Relaxed surfaces of ZrFeSbO6 (P21/c)

Miller indices refer to the conventional cell with roughly a = 5.2 Å, b = 14.3 Å, c = 5.7 Å, beta = 90.3°. A slab's termination, or an adsorbate's site, needn't be the most stable one. Unless it was free, the lattice is the bulk crystal's, which may come from another functional.

A (021) slab (12 Fe, 72 O, 12 Sb and 12 Zr atoms), relaxed in r2SCAN:
108
Lattice="5.1253 0 0 0.1111 18.0978 0 0 0 27.9482" pbc="T T F"
O 0.576 3.157 7.54
O 4.417 0.073 7.816
O 3.019 8.942 7.829
O 2.087 6.362 7.899
O 2.735 11.942 7.953
Fe 0.5 1.451 8.145
Fe 3.968 10.441 8.335
O 0.289 15.024 8.469
Zr 1.429 4.596 8.575
O 5.083 12.164 8.608
O 3.012 3.414 8.662
Sb 1.629 8.02 8.799
O 0.686 9.795 8.876
Zr 3.908 13.837 8.86
O 1.916 0.655 9.118
O 5.081 7.088 9.207
O 2.918 15.918 9.194
Sb 1.559 11.604 9.508
Sb 3.67 17.706 9.458
O 4.628 1.553 10.017
O 2.144 13.425 9.97
O 0.067 4.45 10.144
O 3.162 10.562 10.098
Zr 1.162 15.315 10.232
Sb 3.657 3.228 10.451
O 0.147 17.132 10.509
O 2.346 7.805 10.583
O 2.679 4.991 10.715
O 4.686 14.065 10.718
Zr 4.106 6.642 10.904
Fe 1.153 0.807 11.111
O 1.98 2.551 11.231
O 0.689 11.334 11.286
O 2.893 17.836 11.312
O 4.869 8.541 11.565
Fe 4.075 10.294 11.743
Fe 1.186 4.346 11.963
O 0.516 6.121 12.134
O 2.4 15.105 12.101
O 4.52 3.284 12.286
O 3.205 12.141 12.37
Fe 3.969 13.875 12.479
Zr 1.342 7.977 12.696
O 0.404 0.522 12.841
O 2.466 9.751 12.8
O 3.063 6.779 12.944
O 5 15.669 13.021
Zr 3.994 17.459 13.064
Sb 1.528 11.508 13.156
O 0.655 13.264 13.361
O 2.075 4.036 13.594
O 5.058 10.413 13.554
O 2.964 1.243 13.756
Sb 1.53 15.059 13.869
Sb 3.703 3.041 14.079
O 2.269 16.857 14.191
O 0.176 7.687 14.394
O 3.159 14.064 14.354
O 4.579 4.836 14.587
Sb 3.705 6.592 14.792
Zr 1.24 0.641 14.884
O 0.234 2.431 14.926
O 2.171 11.321 15.004
O 2.767 8.349 15.148
O 4.83 17.578 15.106
Zr 3.892 10.123 15.251
Fe 1.265 4.225 15.469
O 2.028 5.958 15.578
O 0.713 14.816 15.662
O 2.833 2.995 15.846
O 4.718 11.979 15.814
Fe 4.048 13.754 15.985
Fe 1.158 7.806 16.205
O 0.365 9.559 16.383
O 2.341 0.264 16.635
O 4.544 6.766 16.662
O 3.253 15.549 16.716
Fe 4.081 17.292 16.836
Zr 1.127 11.458 17.044
O 0.548 4.034 17.23
O 2.555 13.109 17.233
O 5.087 0.968 17.438
O 2.887 10.295 17.365
Sb 1.576 14.872 17.496
Zr 4.072 2.785 17.715
O 5.167 13.65 17.804
O 2.072 7.538 17.85
O 0.606 16.547 17.93
O 3.09 4.675 17.978
Sb 3.675 6.495 18.44
Sb 1.564 0.394 18.489
O 0.152 11.012 18.741
O 2.316 2.182 18.753
O 3.318 17.445 18.829
Zr 1.326 4.262 19.087
O 4.548 8.305 19.072
Sb 3.605 10.08 19.149
O 0.151 5.936 19.34
O 2.222 14.686 19.285
Zr 3.805 13.504 19.372
O 4.945 3.076 19.478
Fe 1.266 7.658 19.613
Fe 4.734 16.649 19.803
O 2.499 6.158 19.995
O 3.146 11.738 20.049
O 2.215 9.158 20.119
O 0.817 18.027 20.131
O 4.658 14.943 20.407

A (131) slab (16 Fe, 96 O, 16 Sb and 16 Zr atoms), relaxed in r2SCAN:
144
Lattice="7.5153 0 0 2.8568 18.2551 0 0 0 26.5658" pbc="T T F"
O 7.256 0.379 7.524
O 6.427 12.285 7.587
O 3.443 11.167 7.938
O 7.603 14.843 7.905
O 1.439 2.736 7.991
O 2.92 5.604 8.007
O 3.953 8.342 8.01
O 7.231 17.779 8.009
O 7.584 5.34 8.169
O 4.797 14.509 8.357
Fe 1.33 0.829 8.501
O 5.384 2.337 8.504
Zr 7.998 13.074 8.502
Fe 6.426 16.159 8.512
O 8.682 8.197 8.627
O 4.588 17.068 8.613
Sb 2.585 9.607 8.662
Sb 5.849 0.409 8.827
Zr 7.202 3.558 8.81
O 8.423 10.698 8.77
Zr 4.872 12.403 8.756
Sb 4.39 6.595 8.867
Zr 3.381 3.381 9.021
O 5.102 4.792 8.955
Fe 1.387 6.246 9.06
Sb 3.375 15.61 9.098
Fe 7.086 9.342 9.211
O 2.411 13.886 9.249
O 2.899 1.465 9.597
O 6.021 7.513 9.599
O 5.621 10.464 9.603
O 9.366 16.739 9.569
O 7.498 1.219 9.892
O 1.762 4.329 10.001
O 6.729 13.13 10.06
O 3.112 6.859 10.285
O 6.589 16.13 10.437
O 2.971 9.806 10.539
O 5.186 0.355 10.744
O 4.171 12.351 10.786
O 6.901 3.68 10.864
O 4.065 3.232 11.033
O 3.836 15.369 10.992
O 8.034 6.23 11.086
O 7.476 9.059 11.12
O 8.907 12.157 11.443
Fe 2.838 13.556 11.431
Fe 8.375 16.604 11.43
Zr 4.856 10.52 11.497
Zr 3.49 1.33 11.567
Sb 6.541 7.343 11.615
O 4.763 18.129 11.598
O 8.623 14.692 11.677
Sb 1.026 4.351 11.804
O 5.211 5.905 11.834
Sb 7.299 13.257 11.921
Sb 5.329 16.282 11.934
Zr 7.491 1.011 11.976
O 4.944 8.454 12.006
Zr 9.017 10.166 12.046
O 1.541 2.473 12.052
Fe 5.448 4.027 12.141
Fe 3.505 7.002 12.121
O 6.452 11.507 12.363
O 9.763 17.405 12.509
O 5.827 14.379 12.564
O 2.544 5.223 12.698
O 2.136 8.221 12.686
O 5.825 2.031 12.819
O 6.961 16.973 12.824
O 3.355 10.755 13.033
O 7.226 4.531 13.25
O 3.146 13.725 13.316
O 7.017 7.502 13.533
O 3.411 1.284 13.742
O 4.548 16.226 13.747
O 8.236 10.036 13.88
O 7.828 13.034 13.868
O 4.545 3.878 14.002
O 0.61 0.851 14.057
O 3.92 6.75 14.203
Fe 6.867 11.254 14.445
Fe 4.924 14.23 14.425
Zr 1.355 8.09 14.52
O 8.831 15.783 14.514
Sb 5.043 1.974 14.632
Sb 3.074 4.999 14.644
O 5.428 9.803 14.559
Zr 2.882 17.245 14.59
O 5.161 12.352 14.732
Sb 9.346 13.906 14.761
O 1.749 3.564 14.889
O 5.609 0.128 14.967
Sb 3.831 10.914 14.951
Zr 6.883 16.926 14.999
Fe 1.997 1.652 15.136
Fe 7.534 4.701 15.134
O 1.465 6.1 15.123
Zr 5.516 7.737 15.069
O 2.896 9.198 15.446
O 2.338 12.026 15.48
O 6.307 15.024 15.533
O 6.537 2.887 15.574
O 3.471 14.576 15.702
O 6.201 5.906 15.78
O 5.186 17.902 15.822
O 7.401 8.45 16.027
O 3.783 2.127 16.129
O 7.26 11.398 16.28
O 3.643 5.127 16.506
O 8.61 13.928 16.565
O 2.875 17.037 16.674
O 1.006 1.517 16.997
O 4.751 7.793 16.963
O 4.351 10.744 16.966
O 7.474 16.791 16.969
O 7.961 4.371 17.317
Fe 3.286 8.914 17.355
Sb 6.998 2.646 17.468
Fe 8.985 12.011 17.505
Zr 6.991 14.875 17.545
O 5.27 13.464 17.611
Sb 5.982 11.661 17.699
Sb 4.523 17.847 17.739
Zr 5.5 5.853 17.81
O 1.949 7.559 17.796
Zr 3.17 14.698 17.756
Sb 7.787 8.649 17.904
O 1.69 10.06 17.939
O 5.784 1.188 17.953
Fe 3.946 2.097 18.054
Zr 2.374 5.182 18.063
O 4.988 15.919 18.062
Fe 9.042 17.427 18.065
O 5.574 3.747 18.208
O 2.788 12.916 18.396
O 3.142 0.478 18.557
O 6.929 7.089 18.628
O 6.419 9.915 18.555
O 7.452 12.653 18.558
O 8.933 15.52 18.575
O 2.769 3.413 18.66
O 3.945 5.971 18.979
O 3.116 17.878 19.042

A (031) slab (12 Fe, 72 O, 12 Sb and 12 Zr atoms), relaxed in r2SCAN:
108
Lattice="5.1253 0 0 0.1667 21.9413 0 0 0 24.7369" pbc="T T F"
O 2.189 17.372 7.43
O 0.351 13.579 7.548
O 0.586 6.372 7.56
O 2.249 2.66 7.658
O 2.782 10.441 7.696
O 5.178 21.302 7.691
O 4.752 3.618 8.148
O 2.999 14.65 8.137
Zr 3.824 1.675 8.23
Fe 4.213 5.502 8.213
Zr 3.97 12.507 8.18
Sb 3.63 16.507 8.249
O 4.631 18.403 8.217
O 3.234 7.385 8.26
O 5.148 10.844 8.256
O 2.777 21.876 8.275
Fe 4.035 9.106 8.38
Sb 3.812 20.194 8.433
O 0.244 16.079 8.954
O 0.749 8.641 9.099
O 2.085 19.612 9.098
O 2.505 5.078 9.151
Sb 1.561 6.832 9.188
Zr 1.207 14.198 9.243
Fe 1.234 17.921 9.242
Zr 1.303 3.327 9.278
Sb 1.602 10.471 9.303
O 2.192 12.345 9.327
O 0.411 1.395 9.362
Fe 1.245 21.593 9.425
O 5.09 5.844 9.968
O 4.723 13.118 9.958
O 2.862 16.893 9.976
O 2.993 2.164 10.063
O 3.215 9.592 10.065
O 4.673 20.552 10.155
O 2.217 7.035 11.065
O 0.676 10.61 11.062
O 2.42 14.359 11.1
O 0.516 17.978 11.09
O 0.168 3.369 11.231
O 2.15 21.548 11.176
Zr 3.927 5.952 11.686
Fe 4.036 9.682 11.798
Fe 3.986 13.275 11.76
O 5.045 15.173 11.827
Zr 4.007 16.935 11.756
Sb 3.702 2.429 11.872
O 2.787 4.21 11.878
O 4.754 7.907 11.87
O 3.1 18.927 11.908
Sb 3.796 20.768 11.914
O 4.534 0.642 12.019
O 3.164 11.587 11.971
O 0.647 12.883 12.716
O 2.018 1.938 12.764
Sb 1.552 14.699 12.823
O 2.248 16.54 12.828
Fe 1.146 3.843 12.936
O 0.428 5.617 12.865
O 2.395 9.314 12.856
Sb 1.48 11.096 12.863
O 0.304 20.294 12.909
Fe 1.196 0.25 12.976
Zr 1.255 7.572 13.049
Zr 1.342 18.532 12.983
O 5.013 10.156 13.503
O 3.199 13.918 13.56
O 4.832 17.49 13.647
O 2.929 21.107 13.636
O 4.505 2.915 13.673
O 2.965 6.489 13.669
O 0.675 14.915 14.581
O 1.967 3.933 14.67
O 2.189 11.36 14.672
O 0.458 0.407 14.778
O 0.092 7.681 14.766
O 2.487 18.574 14.762
Fe 4.103 13.873 15.312
O 2.989 1.18 15.408
Sb 3.58 3.054 15.432
O 4.77 12.13 15.374
Sb 3.621 6.693 15.546
Zr 3.879 10.198 15.456
Fe 4.115 17.545 15.497
Zr 4.142 21.269 15.494
O 4.433 4.884 15.636
O 2.677 8.447 15.583
O 3.263 15.855 15.639
O 5.104 19.388 15.783
Sb 1.536 15.272 16.303
Fe 1.147 4.419 16.354
O 0.034 2.681 16.479
O 1.948 6.14 16.474
Fe 0.969 8.022 16.522
Zr 1.358 11.849 16.506
O 2.571 13.59 16.461
O 0.717 17.064 16.52
Sb 1.718 18.96 16.489
Zr 1.212 1.019 16.555
O 0.429 9.906 16.587
O 2.35 20.817 16.6
O 2.4 3.085 17.039
O 0.17 14.165 17.045
O 2.933 10.863 17.077
O 4.596 7.153 17.174
O 4.997 21.889 17.188
O 3.16 18.095 17.307
